Computed properties of CaLuNH2 (P-6m2)

This crystal was modelled from CaScNH2 (P-6m2; itself a randomly generated crystal) by replacing Sc by Lu.

VASP relaxed the cell in PBE+D3(BJ), with PBE PAW potentials (H, N, Ca_sv, Lu_3), a 520 eV cutoff, Gaussian smearing of 0.1 eV. That geometry also served for the hybrid PBE0 (VASP), TASK (GPAW) and LDA (GPAW).

Computing times, on virtual CPUs of a shared server
Method | k-points | One run
PBE+D3(BJ) (VASP) | 13×13×5 | not given
LDA (GPAW) | 13×13×5 | 6.7 min on 2 CPUs
TASK (GPAW) | 13×13×5 | 10 min on 2 CPUs
PBE0 (VASP) | 7×7×3 | not given
One run is the wall time to compute the 5-atom cell from scratch, at fixed geometry with those k-points, plus any analysis of its bands, orbitals and charges, which differs between methods.

A machine-learned potential finds that this structure, once disturbed, distorts and gains at least 544 meV per atom. The PBE0 k-mesh misses a band edge, which was reached by a step of 0.17 eV along the PBE+D3(BJ) bands.

data_CaLuNH2
_symmetry_space_group_name_H-M 'P-6m2'
_symmetry_Int_Tables_number 187
_cell_length_a 3.627
_cell_length_b 3.627
_cell_length_c 8.71
_cell_angle_alpha 90
_cell_angle_beta 90
_cell_angle_gamma 120
loop_
_atom_site_label
_atom_site_fract_x
_atom_site_fract_y
_atom_site_fract_z
H1 0 0 0.3695
N1 0 0 0
Ca1 0.6667 0.3333 0.5
Lu1 0.3333 0.6667 0

Ca has 6 H at 2.38 Å; Lu has 3 N at 2.09 Å.

Property | Method and value
Band gap (eV) | PBE+D3(BJ) gives 0.10, PBE0 gives 1.61, TASK gives 0.99, LDA gives 0.00
Formation energy (eV/atom) | PBE+D3(BJ) gives −0.423
Volume per atom (Å³) | PBE+D3(BJ) gives 19.85

The PBE+D3(BJ) gap is so narrow that the bands may be crossed or inverted. In GPAW, PBE+D3(BJ) gives a formation energy of −0.375 eV/atom.